Relaxed crystal structures

Cs2SnI2Cl4 (I4/mmm), relaxed in HSEsol:
{"group": "I4/mmm", "cell": {"a": 7.879, "c": 10.233}, "sites": [["Cs", "4d", 0, 0.5, 0.25], ["Sn", "2a", 0, 0, 0], ["I", "4e", 0, 0, 0.2731], ["Cl", "8h", 0.2199, 0.2199, 0]]}

Rb2Sn4TeCl8 (I4/m), relaxed in HSEsol:
{"group": "I4/m", "cell": {"a": 8.313, "c": 14.805}, "sites": [["Te", "2a", 0, 0, 0], ["Rb", "4e", 0, 0, 0.25], ["Sn", "8h", 0.1448, 0.6738, 0], ["Cl", "16i", 0.3342, 0.778, 0.1206]]}

Rb2Sn4TeCl8 (P-1), relaxed in HSEsol:
{"group": "P-1", "cell": {"a": 8.346, "b": 8.364, "c": 9.184, "alpha": 67.25, "beta": 63.56, "gamma": 89.99}, "sites": [["Rb", "2i", 0.2576, 0.2877, 0.4975], ["Sn", "2i", 0.1432, 0.3232, 0.0041], ["Sn", "2i", 0.3251, 0.8545, 0.999], ["Te", "1a", 0, 0, 0], ["Cl", "2i", 0.1024, 0.5634, 0.2428], ["Cl", "2i", 0.2274, 0.1247, 0.2345], ["Cl", "2i", 0.3383, 0.7609, 0.765], ["Cl", "2i", 0.4482, 0.3268, 0.7554]]}

Rb2Sn4TeBr8 (I4/m), relaxed in HSEsol:
{"group": "I4/m", "cell": {"a": 8.421, "c": 15.338}, "sites": [["Te", "2a", 0, 0, 0], ["Rb", "4e", 0, 0, 0.2426], ["Sn", "8h", 0.1418, 0.6783, 0], ["Br", "16i", 0.3403, 0.7958, 0.1247]]}

Rb2Sn4TeI8 (I4/m), relaxed in HSEsol:
{"group": "I4/m", "cell": {"a": 8.708, "c": 16.06}, "sites": [["Te", "2a", 0, 0, 0], ["Rb", "4e", 0, 0, 0.2352], ["Sn", "8h", 0.134, 0.6855, 0], ["I", "16i", 0.348, 0.8145, 0.1286]]}

Rb4LiSn8TeBr19 (P2), relaxed in HSEsol:
{"group": "P2", "cell": {"a": 8.416, "b": 14.843, "c": 8.336, "beta": 89.98}, "sites": [["Te", "1a", 0, 0.0031, 0], ["Br", "1d", 0.5, -0.0014, 0.5], ["Br", "1a", 0, 0.5002, 0], ["Br", "1d", 0.5, 0.4983, 0.5], ["Rb", "1a", 0, 0.2465, 0], ["Rb", "1a", 0, 0.755, 0], ["Rb", "1d", 0.5, 0.2412, 0.5], ["Rb", "1d", 0.5, 0.7592, 0.5], ["Li", "1b", 0, 0.246, 0.5], ["Sn", "2e", 0.181, 0.0024, 0.6891], ["Sn", "2e", 0.3125, -0.0106, 0.1674], ["Sn", "2e", 0.6741, 0.5061, 0.1741], ["Sn", "2e", 0.8189, 0.4974, 0.6799], ["Br", "2e", 0.3448, 0.1365, 0.835], ["Br", "2e", 0.3496, 0.8677, 0.8462], ["Br", "2e", 0.166, 0.1424, 0.3451], ["Br", "2e", 0.1683, 0.858, 0.3399], ["Br", "2e", 0.8435, 0.3659, 0.3437], ["Br", "2e", 0.8331, 0.6337, 0.3361], ["Br", "2e", 0.6622, 0.368, 0.8399], ["Br", "2e", 0.6515, 0.6258, 0.8489]]}

Rb4LiSn8TeBr19 (P1), relaxed in HSEsol:
{"group": "P1", "cell": {"a": 11.905, "b": 11.959, "c": 9.505, "alpha": 90.23, "beta": 51.09, "gamma": 90.44}, "sites": [["Te", "1a", -0.0091, 0.0031, 0.0122], ["Br", "1a", 0.4985, 0.5014, 0.0051], ["Br", "1a", 0.4994, 0.0051, -0.0016], ["Br", "1a", -0.0011, 0.5065, -0.0023], ["Sn", "1a", 0.9268, 0.7523, 0.0131], ["Sn", "1a", 0.236, 0.9185, -0.0221], ["Sn", "1a", 0.0687, 0.2346, 0.012], ["Sn", "1a", 0.7475, 0.0612, 0], ["Sn", "1a", 0.4217, 0.2275, 0.0112], ["Sn", "1a", 0.7747, 0.4293, -0.0007], ["Sn", "1a", 0.5758, 0.7317, 0.011], ["Sn", "1a", 0.2806, 0.5769, -0.0112], ["Br", "1a", 0.955, 0.7458, 0.2736], ["Br", "1a", 0.123, 0.1032, 0.2731], ["Br", "1a", 0.7798, 0.262, 0.2688], ["Br", "1a", 0.6065, 0.901, 0.2629], ["Br", "1a", 0.4483, 0.2475, 0.27], ["Br", "1a", 0.6206, 0.5925, 0.2624], ["Br", "1a", 0.2851, 0.7446, 0.2742], ["Br", "1a", 0.1148, 0.4121, 0.2777], ["Br", "1a", 0.2306, 0.7528, 0.7469], ["Br", "1a", 0.3888, 0.0835, 0.7255], ["Br", "1a", 0.0489, 0.2616, 0.7253], ["Br", "1a", 0.8753, 0.9083, 0.7312], ["Br", "1a", 0.7297, 0.25, 0.7216], ["Br", "1a", 0.8849, 0.5871, 0.7342], ["Br", "1a", 0.5365, 0.7414, 0.7468], ["Br", "1a", 0.3906, 0.4207, 0.7311], ["Rb", "1a", 0.7385, -0.0079, 0.5121], ["Rb", "1a", 0.251, -0.0054, 0.4965], ["Rb", "1a", 0.7526, 0.5031, 0.5011], ["Rb", "1a", 0.2576, 0.5029, 0.5025], ["Li", "1a", -0.0005, 0.2561, 0.5039]]}

Rb4LiSn8TeBr3Cl16 (P1), relaxed in HSEsol:
{"group": "P1", "cell": {"a": 11.901, "b": 11.747, "c": 9.235, "alpha": 89.97, "beta": 51.26, "gamma": 90.09}, "sites": [["Te", "1a", -0.0078, 0.0026, 0.0016], ["Br", "1a", 0.5045, 0.4954, 0.0074], ["Br", "1a", 0.5015, -0.0046, -0.0013], ["Br", "1a", 0.0104, 0.5136, 0.0033], ["Sn", "1a", 0.8693, 0.7252, 0.0505], ["Sn", "1a", 0.2289, 0.9144, -0.0239], ["Sn", "1a", 0.062, 0.2336, 0.002], ["Sn", "1a", 0.744, 0.0579, -0.0037], ["Sn", "1a", 0.3534, 0.2595, 0.0662], ["Sn", "1a", 0.7423, 0.4009, -0.0342], ["Sn", "1a", 0.5617, 0.7559, 0.0045], ["Sn", "1a", 0.251, 0.6032, -0.0324], ["Cl", "1a", 0.8906, 0.7474, 0.3028], ["Cl", "1a", 0.1311, 0.1125, 0.2761], ["Cl", "1a", 0.8007, 0.2615, 0.2675], ["Cl", "1a", 0.622, 0.8978, 0.2435], ["Cl", "1a", 0.3988, 0.2473, 0.295], ["Cl", "1a", 0.6446, 0.5971, 0.2463], ["Cl", "1a", 0.2999, 0.7464, 0.2764], ["Cl", "1a", 0.1387, 0.3992, 0.2792], ["Cl", "1a", 0.2377, 0.7499, 0.757], ["Cl", "1a", 0.3841, 0.0537, 0.7188], ["Cl", "1a", 0.0292, 0.2727, 0.745], ["Cl", "1a", 0.8712, 0.9291, 0.7211], ["Cl", "1a", 0.7525, 0.2697, 0.7175], ["Cl", "1a", 0.8845, 0.552, 0.7251], ["Cl", "1a", 0.5168, 0.741, 0.7648], ["Cl", "1a", 0.3869, 0.4577, 0.7212], ["Rb", "1a", 0.7239, -0.0043, 0.513], ["Rb", "1a", 0.2535, -0.0124, 0.4891], ["Rb", "1a", 0.7353, 0.5016, 0.5075], ["Rb", "1a", 0.2502, 0.5082, 0.5061], ["Li", "1a", 0.0019, 0.256, 0.5081]]}

Rb4NaSn8TeBr3Cl16 (P1), relaxed in HSEsol:
{"group": "P1", "cell": {"a": 12.061, "b": 11.965, "c": 9.118, "alpha": 87.41, "beta": 52.56, "gamma": 89.78}, "sites": [["Te", "1a", 0.0034, 0.0038, -0.0184], ["Br", "1a", 0.4999, 0.5029, 0.0325], ["Br", "1a", 0.5229, -0.0061, -0.0197], ["Br", "1a", 0.008, 0.5135, 0.0163], ["Sn", "1a", 0.8804, 0.7243, 0.0446], ["Sn", "1a", 0.2289, 0.9178, -0.0255], ["Sn", "1a", 0.0814, 0.2263, -0.0142], ["Sn", "1a", 0.742, 0.0687, -0.0051], ["Sn", "1a", 0.3707, 0.2738, 0.0509], ["Sn", "1a", 0.7373, 0.4069, -0.0109], ["Sn", "1a", 0.5624, 0.7522, 0.005], ["Sn", "1a", 0.2447, 0.6054, -0.0257], ["Cl", "1a", 0.8973, 0.7428, 0.3028], ["Cl", "1a", 0.1745, 0.102, 0.2102], ["Cl", "1a", 0.8487, 0.2442, 0.3021], ["Cl", "1a", 0.6464, 0.8893, 0.2173], ["Cl", "1a", 0.3933, 0.2401, 0.3035], ["Cl", "1a", 0.657, 0.602, 0.2454], ["Cl", "1a", 0.3109, 0.7464, 0.2743], ["Cl", "1a", 0.1513, 0.3907, 0.2632], ["Cl", "1a", 0.2314, 0.7506, 0.759], ["Cl", "1a", 0.3918, 0.0476, 0.6993], ["Cl", "1a", -0.0029, 0.282, 0.7807], ["Cl", "1a", 0.8923, 0.9957, 0.6749], ["Cl", "1a", 0.7123, 0.2825, 0.7783], ["Cl", "1a", 0.8755, 0.5528, 0.733], ["Cl", "1a", 0.5124, 0.7427, 0.7682], ["Cl", "1a", 0.3806, 0.4701, 0.7292], ["Rb", "1a", 0.7156, -0.027, 0.4984], ["Rb", "1a", 0.2672, -0.0196, 0.4719], ["Rb", "1a", 0.7235, 0.5045, 0.5258], ["Rb", "1a", 0.2285, 0.501, 0.5221], ["Na", "1a", -0.0317, 0.2185, 0.4995]]}

Rb4LiSn8TeI3Cl16 (P1), relaxed in HSEsol:
{"group": "P1", "cell": {"a": 12.196, "b": 12.099, "c": 9.287, "alpha": 88.38, "beta": 53.08, "gamma": 89.83}, "sites": [["Te", "1a", 0.0031, -0.0016, -0.0055], ["I", "1a", 0.501, 0.4937, 0.0101], ["I", "1a", 0.498, 0.0087, -0.0031], ["I", "1a", 0.0075, 0.5083, 0.011], ["Sn", "1a", 0.8615, 0.732, 0.0615], ["Sn", "1a", 0.2474, 0.91, -0.0557], ["Sn", "1a", 0.0578, 0.2241, 0.0123], ["Sn", "1a", 0.7655, 0.0532, -0.0161], ["Sn", "1a", 0.3261, 0.2574, 0.0997], ["Sn", "1a", 0.7677, 0.399, -0.0586], ["Sn", "1a", 0.5531, 0.7563, 0.0116], ["Sn", "1a", 0.2664, 0.6015, -0.0464], ["Cl", "1a", 0.8665, 0.7446, 0.3246], ["Cl", "1a", 0.1111, 0.1176, 0.2947], ["Cl", "1a", 0.8103, 0.2434, 0.265], ["Cl", "1a", 0.6452, 0.8937, 0.2234], ["Cl", "1a", 0.3562, 0.2428, 0.3389], ["Cl", "1a", 0.6526, 0.6042, 0.2307], ["Cl", "1a", 0.3053, 0.7456, 0.2734], ["Cl", "1a", 0.1305, 0.3978, 0.2862], ["Cl", "1a", 0.2344, 0.7528, 0.7611], ["Cl", "1a", 0.3936, 0.0326, 0.6752], ["Cl", "1a", 0.0173, 0.2715, 0.7585], ["Cl", "1a", 0.8684, 0.9306, 0.7228], ["Cl", "1a", 0.7619, 0.2788, 0.7135], ["Cl", "1a", 0.8897, 0.548, 0.707], ["Cl", "1a", 0.5057, 0.7492, 0.773], ["Cl", "1a", 0.3906, 0.4749, 0.7013], ["Rb", "1a", 0.7271, -0.0134, 0.4979], ["Rb", "1a", 0.2304, -0.0208, 0.4953], ["Rb", "1a", 0.7282, 0.4964, 0.5033], ["Rb", "1a", 0.2347, 0.5055, 0.5105], ["Li", "1a", -0.0019, 0.2579, 0.5121]]}

Rb4LiSn8TeI3Br8Cl8 (P1), relaxed in HSEsol:
{"group": "P1", "cell": {"a": 12.202, "b": 12.163, "c": 9.57, "alpha": 89.6, "beta": 52.14, "gamma": 90.18}, "sites": [["Te", "1a", -0.0033, -0.0064, 0.0028], ["I", "1a", 0.497, 0.4939, 0.007], ["I", "1a", 0.4972, 0.0042, -0.0031], ["I", "1a", 0.0028, 0.5036, 0.0053], ["Sn", "1a", 0.8625, 0.7308, 0.065], ["Sn", "1a", 0.2479, 0.91, -0.0553], ["Sn", "1a", 0.0573, 0.217, 0.0233], ["Sn", "1a", 0.7696, 0.0579, -0.0181], ["Sn", "1a", 0.3459, 0.2614, 0.0797], ["Sn", "1a", 0.7582, 0.4009, -0.0489], ["Sn", "1a", 0.5536, 0.7629, 0.0187], ["Sn", "1a", 0.2642, 0.5978, -0.0537], ["Cl", "1a", 0.8768, 0.7424, 0.3122], ["Br", "1a", 0.1111, 0.1033, 0.2811], ["Cl", "1a", 0.8065, 0.2435, 0.2697], ["Br", "1a", 0.6247, 0.8959, 0.2468], ["Cl", "1a", 0.3742, 0.2478, 0.3126], ["Br", "1a", 0.6331, 0.5951, 0.2475], ["Cl", "1a", 0.3026, 0.7494, 0.2731], ["Br", "1a", 0.1224, 0.4024, 0.2824], ["Br", "1a", 0.2347, 0.7484, 0.7407], ["Cl", "1a", 0.3892, 0.0417, 0.6959], ["Br", "1a", 0.0256, 0.2581, 0.7466], ["Cl", "1a", 0.8727, 0.9306, 0.7282], ["Br", "1a", 0.7374, 0.2622, 0.7256], ["Cl", "1a", 0.8854, 0.5421, 0.7148], ["Br", "1a", 0.5192, 0.7461, 0.7546], ["Cl", "1a", 0.3895, 0.4624, 0.7074], ["Rb", "1a", 0.7365, -0.0075, 0.5016], ["Rb", "1a", 0.2399, -0.0117, 0.4981], ["Rb", "1a", 0.7348, 0.4964, 0.5025], ["Rb", "1a", 0.2451, 0.5073, 0.5046], ["Li", "1a", -0.0083, 0.2518, 0.5095]]}

Cs4LiSn8TeI3Cl16 (P1), relaxed in HSEsol:
{"group": "P1", "cell": {"a": 12.208, "b": 12.101, "c": 9.695, "alpha": 90.09, "beta": 53.04, "gamma": 90.19}, "sites": [["Te", "1a", -0.0005, -0.003, 0.0042], ["I", "1a", 0.4993, 0.4887, 0.0077], ["I", "1a", 0.4958, 0.0076, 0.0025], ["I", "1a", 0.0112, 0.5086, 0.0053], ["Sn", "1a", 0.8563, 0.729, 0.0664], ["Sn", "1a", 0.246, 0.9115, -0.0512], ["Sn", "1a", 0.0552, 0.2251, 0.0094], ["Sn", "1a", 0.7644, 0.05, -0.0088], ["Sn", "1a", 0.3102, 0.2565, 0.1135], ["Sn", "1a", 0.762, 0.3975, -0.0562], ["Sn", "1a", 0.5537, 0.7596, 0.0081], ["Sn", "1a", 0.2716, 0.6036, -0.0526], ["Cl", "1a", 0.8678, 0.7497, 0.3126], ["Cl", "1a", 0.1006, 0.1177, 0.3068], ["Cl", "1a", 0.8067, 0.2495, 0.2469], ["Cl", "1a", 0.6403, 0.8967, 0.2223], ["Cl", "1a", 0.3509, 0.2481, 0.3336], ["Cl", "1a", 0.6493, 0.6022, 0.2291], ["Cl", "1a", 0.3046, 0.7488, 0.2534], ["Cl", "1a", 0.1174, 0.3984, 0.3018], ["Cl", "1a", 0.2392, 0.7507, 0.7653], ["Cl", "1a", 0.3878, 0.0367, 0.7], ["Cl", "1a", 0.0212, 0.2614, 0.7651], ["Cl", "1a", 0.8648, 0.9208, 0.7425], ["Cl", "1a", 0.7686, 0.2722, 0.7151], ["Cl", "1a", 0.885, 0.5455, 0.7257], ["Cl", "1a", 0.5111, 0.7444, 0.7763], ["Cl", "1a", 0.394, 0.4721, 0.7066], ["Cs", "1a", 0.7394, 0.0052, 0.5035], ["Cs", "1a", 0.2316, -0.0188, 0.5035], ["Cs", "1a", 0.7421, 0.4951, 0.4978], ["Cs", "1a", 0.2472, 0.5187, 0.5048], ["Li", "1a", 0.006, 0.2596, 0.5204]]}

Cs4NaSn8TeI3Cl16 (P1), relaxed in HSEsol:
{"group": "P1", "cell": {"a": 12.293, "b": 12.162, "c": 9.886, "alpha": 90.82, "beta": 52.16, "gamma": 90.21}, "sites": [["Te", "1a", -0.0039, -0.0123, 0.0138], ["I", "1a", 0.5187, 0.495, -0.0132], ["I", "1a", 0.4934, 0.0104, 0.0137], ["I", "1a", 0.0097, 0.5062, -0.0166], ["Sn", "1a", 0.8438, 0.7332, 0.0784], ["Sn", "1a", 0.2508, 0.9029, -0.0544], ["Sn", "1a", 0.0612, 0.2141, 0.0086], ["Sn", "1a", 0.7708, 0.05, -0.0015], ["Sn", "1a", 0.3412, 0.2588, 0.0657], ["Sn", "1a", 0.7668, 0.3762, -0.0728], ["Sn", "1a", 0.5516, 0.7659, 0.0042], ["Sn", "1a", 0.2479, 0.5897, -0.04], ["Cl", "1a", 0.8709, 0.743, 0.3079], ["Cl", "1a", 0.125, 0.1256, 0.2418], ["Cl", "1a", 0.8148, 0.2471, 0.2581], ["Cl", "1a", 0.6357, 0.8967, 0.2317], ["Cl", "1a", 0.3205, 0.2632, 0.3336], ["Cl", "1a", 0.6409, 0.6044, 0.2453], ["Cl", "1a", 0.3013, 0.7519, 0.2499], ["Cl", "1a", 0.1496, 0.4104, 0.2101], ["Cl", "1a", 0.2455, 0.7487, 0.7582], ["Cl", "1a", 0.3859, 0.0348, 0.7082], ["Cl", "1a", 0.006, 0.2347, 0.7809], ["Cl", "1a", 0.8685, 0.924, 0.7464], ["Cl", "1a", 0.7491, 0.2488, 0.7332], ["Cl", "1a", 0.9235, 0.4907, 0.6675], ["Cl", "1a", 0.5149, 0.7533, 0.7777], ["Cl", "1a", 0.3871, 0.4573, 0.7199], ["Cs", "1a", 0.7365, -0.002, 0.5129], ["Cs", "1a", 0.2316, -0.0157, 0.509], ["Cs", "1a", 0.7368, 0.4939, 0.4905], ["Cs", "1a", 0.2828, 0.5344, 0.4808], ["Na", "1a", 0.0281, 0.2837, 0.4956]]}

Rb4LiSn8TeI2Cl17 (P1), relaxed in HSEsol:
{"group": "P1", "cell": {"a": 12.032, "b": 11.962, "c": 9.302, "alpha": 88.46, "beta": 51.65, "gamma": 89.42}, "sites": [["Te", "1a", 0.0004, -0.0024, -0.0043], ["Cl", "1a", 0.5136, 0.5043, 0.0119], ["I", "1a", 0.4976, 0.005, -0.007], ["I", "1a", 0.0017, 0.507, 0.0126], ["Sn", "1a", 0.8561, 0.7368, 0.0615], ["Sn", "1a", 0.2447, 0.9063, -0.0519], ["Sn", "1a", 0.059, 0.2268, 0.0035], ["Sn", "1a", 0.757, 0.0567, -0.014], ["Sn", "1a", 0.3433, 0.2566, 0.0812], ["Sn", "1a", 0.7383, 0.4091, -0.0357], ["Sn", "1a", 0.5639, 0.7333, 0.005], ["Sn", "1a", 0.2498, 0.5999, -0.0232], ["Cl", "1a", 0.8739, 0.7465, 0.3146], ["Cl", "1a", 0.1209, 0.1255, 0.2945], ["Cl", "1a", 0.8035, 0.246, 0.2701], ["Cl", "1a", 0.6337, 0.8958, 0.233], ["Cl", "1a", 0.3941, 0.2518, 0.3019], ["Cl", "1a", 0.6354, 0.6048, 0.2494], ["Cl", "1a", 0.3072, 0.7346, 0.2734], ["Cl", "1a", 0.1451, 0.4076, 0.2814], ["Cl", "1a", 0.2412, 0.7476, 0.7557], ["Cl", "1a", 0.3948, 0.0358, 0.6807], ["Cl", "1a", 0.02, 0.2704, 0.7543], ["Cl", "1a", 0.8769, 0.9327, 0.7169], ["Cl", "1a", 0.7487, 0.2859, 0.7241], ["Cl", "1a", 0.8765, 0.5577, 0.7236], ["Cl", "1a", 0.5161, 0.7328, 0.77], ["Cl", "1a", 0.3858, 0.4585, 0.7374], ["Rb", "1a", 0.7312, -0.01, 0.4974], ["Rb", "1a", 0.2407, -0.023, 0.4911], ["Rb", "1a", 0.7221, 0.5045, 0.5195], ["Rb", "1a", 0.2632, 0.5012, 0.499], ["Li", "1a", -0.0035, 0.2692, 0.5145]]}

Rb4LiSn8TeI2BrCl16 (P1), relaxed in HSEsol:
{"group": "P1", "cell": {"a": 12.08, "b": 11.992, "c": 9.296, "alpha": 88.7, "beta": 52.11, "gamma": 89.76}, "sites": [["Te", "1a", 0.0012, -0.004, -0.0041], ["Br", "1a", 0.5048, 0.4967, 0.0111], ["I", "1a", 0.4983, 0.0033, -0.0059], ["I", "1a", 0.0025, 0.5056, 0.0141], ["Sn", "1a", 0.8568, 0.732, 0.062], ["Sn", "1a", 0.2455, 0.9062, -0.0525], ["Sn", "1a", 0.0585, 0.2248, 0.0062], ["Sn", "1a", 0.7613, 0.0541, -0.0143], ["Sn", "1a", 0.3384, 0.2596, 0.0879], ["Sn", "1a", 0.7465, 0.4031, -0.043], ["Sn", "1a", 0.5588, 0.7454, 0.0079], ["Sn", "1a", 0.2563, 0.5988, -0.0318], ["Cl", "1a", 0.8702, 0.745, 0.3185], ["Cl", "1a", 0.1192, 0.1218, 0.2903], ["Cl", "1a", 0.8054, 0.2434, 0.2686], ["Cl", "1a", 0.6369, 0.8937, 0.2301], ["Cl", "1a", 0.3789, 0.2473, 0.318], ["Cl", "1a", 0.6397, 0.6026, 0.244], ["Cl", "1a", 0.3051, 0.7391, 0.2744], ["Cl", "1a", 0.1385, 0.4032, 0.2847], ["Cl", "1a", 0.2392, 0.7465, 0.7579], ["Cl", "1a", 0.3946, 0.033, 0.6794], ["Cl", "1a", 0.017, 0.2682, 0.7569], ["Cl", "1a", 0.8745, 0.9304, 0.7184], ["Cl", "1a", 0.753, 0.2804, 0.7193], ["Cl", "1a", 0.88, 0.5521, 0.7199], ["Cl", "1a", 0.5132, 0.7375, 0.7698], ["Cl", "1a", 0.386, 0.4606, 0.7253], ["Rb", "1a", 0.7304, -0.0113, 0.4974], ["Rb", "1a", 0.2362, -0.0201, 0.4928], ["Rb", "1a", 0.7223, 0.5011, 0.5166], ["Rb", "1a", 0.2527, 0.5032, 0.5037], ["Li", "1a", -0.0032, 0.2625, 0.5129]]}

Cs4LiSn8TeI2Cl17 (P1), relaxed in HSEsol:
{"group": "P1", "cell": {"a": 12.137, "b": 11.961, "c": 9.671, "alpha": 90.5, "beta": 51.73, "gamma": 90.43}, "sites": [["Te", "1a", -0.0009, -0.0052, 0.005], ["Cl", "1a", 0.5116, 0.4939, 0.0054], ["I", "1a", 0.499, 0.0017, -0.001], ["I", "1a", 0.0013, 0.507, 0.0086], ["Sn", "1a", 0.8498, 0.7339, 0.0677], ["Sn", "1a", 0.2443, 0.9097, -0.0455], ["Sn", "1a", 0.0585, 0.2275, -0.002], ["Sn", "1a", 0.7643, 0.0541, -0.01], ["Sn", "1a", 0.3316, 0.2632, 0.0913], ["Sn", "1a", 0.7261, 0.4093, -0.0338], ["Sn", "1a", 0.5597, 0.7497, 0.004], ["Sn", "1a", 0.2478, 0.602, -0.0246], ["Cl", "1a", 0.8654, 0.75, 0.3121], ["Cl", "1a", 0.1166, 0.1271, 0.2964], ["Cl", "1a", 0.8027, 0.2497, 0.2466], ["Cl", "1a", 0.633, 0.8991, 0.2306], ["Cl", "1a", 0.3912, 0.2563, 0.2942], ["Cl", "1a", 0.6332, 0.6027, 0.2412], ["Cl", "1a", 0.3058, 0.7402, 0.2599], ["Cl", "1a", 0.136, 0.4087, 0.2909], ["Cl", "1a", 0.2424, 0.7453, 0.7661], ["Cl", "1a", 0.3904, 0.0399, 0.7056], ["Cl", "1a", 0.0318, 0.2536, 0.7494], ["Cl", "1a", 0.8741, 0.9216, 0.7356], ["Cl", "1a", 0.7585, 0.275, 0.7192], ["Cl", "1a", 0.8723, 0.5528, 0.7369], ["Cl", "1a", 0.5121, 0.7307, 0.7808], ["Cl", "1a", 0.3795, 0.4549, 0.7486], ["Cs", "1a", 0.7453, 0.0112, 0.5038], ["Cs", "1a", 0.241, -0.0122, 0.4989], ["Cs", "1a", 0.7304, 0.4972, 0.5127], ["Cs", "1a", 0.2658, 0.5141, 0.5012], ["Li", "1a", 0.0034, 0.2695, 0.5209]]}

Rb4LiSn8TeBr3Cl16 (P1), relaxed in HSEsol:
{"group": "P1", "cell": {"a": 11.74, "b": 11.658, "c": 9.231, "alpha": 90.69, "beta": 50.73, "gamma": 90.47}, "sites": [["Te", "1a", -0.003, 0.0007, -0.003], ["Cl", "1a", 0.51, 0.4864, -0.0021], ["Cl", "1a", 0.5019, -0.0129, 0.004], ["Cl", "1a", 0.0052, 0.5128, 0.008], ["Sn", "1a", 0.8982, 0.7231, 0.0305], ["Sn", "1a", 0.2348, 0.9344, -0.0005], ["Sn", "1a", 0.0627, 0.2369, -0.0021], ["Sn", "1a", 0.7487, 0.0663, -0.0007], ["Sn", "1a", 0.3831, 0.2825, 0.0338], ["Sn", "1a", 0.733, 0.4073, -0.0159], ["Sn", "1a", 0.5652, 0.7706, 0.01], ["Sn", "1a", 0.2421, 0.6067, -0.027], ["Cl", "1a", 0.9158, 0.7447, 0.2871], ["Cl", "1a", 0.1318, 0.106, 0.2652], ["Cl", "1a", 0.7907, 0.2644, 0.2591], ["Br", "1a", 0.6044, 0.902, 0.2734], ["Cl", "1a", 0.4192, 0.2524, 0.2723], ["Br", "1a", 0.6263, 0.5868, 0.2602], ["Cl", "1a", 0.2952, 0.7484, 0.2764], ["Cl", "1a", 0.1407, 0.3998, 0.2777], ["Cl", "1a", 0.2207, 0.7366, 0.7613], ["Cl", "1a", 0.3869, 0.0752, 0.7414], ["Cl", "1a", 0.0408, 0.2666, 0.7308], ["Cl", "1a", 0.8705, 0.9268, 0.7281], ["Cl", "1a", 0.7482, 0.2582, 0.7103], ["Cl", "1a", 0.8833, 0.5558, 0.7335], ["Br", "1a", 0.5242, 0.7425, 0.7436], ["Cl", "1a", 0.3803, 0.4471, 0.7379], ["Rb", "1a", 0.734, 0.008, 0.5193], ["Rb", "1a", 0.2512, -0.0013, 0.4858], ["Rb", "1a", 0.7459, 0.4968, 0.5054], ["Rb", "1a", 0.2499, 0.5082, 0.5097], ["Li", "1a", 0.0022, 0.2554, 0.5044]]}

Rb4LiSn8TeBr3Cl16 (P1), relaxed in HSEsol:
{"group": "P1", "cell": {"a": 11.664, "b": 11.454, "c": 9.419, "alpha": 89.6, "beta": 51.57, "gamma": 89.67}, "sites": [["Cl", "1a", -0.012, -0.005, -0.003], ["Cl", "1a", 0.5066, 0.4815, 0.0279], ["Cl", "1a", 0.4905, -0.0202, 0.0075], ["Cl", "1a", -0.0011, 0.4893, 0.0359], ["Sn", "1a", 0.8951, 0.6977, 0.0439], ["Sn", "1a", 0.2741, 0.8953, 0.0233], ["Sn", "1a", 0.0601, 0.1995, 0.0489], ["Sn", "1a", 0.7593, 0.0525, 0.0092], ["Sn", "1a", 0.3519, 0.2241, 0.0852], ["Sn", "1a", 0.7375, 0.3696, -0.0171], ["Sn", "1a", 0.5762, 0.7027, 0.027], ["Sn", "1a", 0.2451, 0.5841, -0.0238], ["Cl", "1a", 0.9199, 0.7378, 0.2844], ["Te", "1a", 0.094, 0.0709, 0.3008], ["Cl", "1a", 0.7882, 0.2225, 0.2899], ["Br", "1a", 0.619, 0.8896, 0.2734], ["Cl", "1a", 0.4052, 0.2222, 0.3052], ["Br", "1a", 0.625, 0.5702, 0.2771], ["Cl", "1a", 0.3056, 0.7286, 0.2809], ["Cl", "1a", 0.1319, 0.3851, 0.2894], ["Cl", "1a", 0.2162, 0.7139, 0.769], ["Cl", "1a", 0.361, 0.0443, 0.7713], ["Cl", "1a", 0.0223, 0.2465, 0.7561], ["Cl", "1a", 0.8707, 0.9082, 0.7596], ["Cl", "1a", 0.7352, 0.2535, 0.7375], ["Cl", "1a", 0.8797, 0.5313, 0.7523], ["Br", "1a", 0.5403, 0.7159, 0.7546], ["Cl", "1a", 0.3776, 0.4255, 0.7504], ["Rb", "1a", 0.7146, -0.0199, 0.5458], ["Rb", "1a", 0.246, -0.0344, 0.5374], ["Rb", "1a", 0.7471, 0.4769, 0.5093], ["Rb", "1a", 0.2488, 0.4805, 0.5241], ["Li", "1a", -0.0109, 0.2615, 0.5412]]}
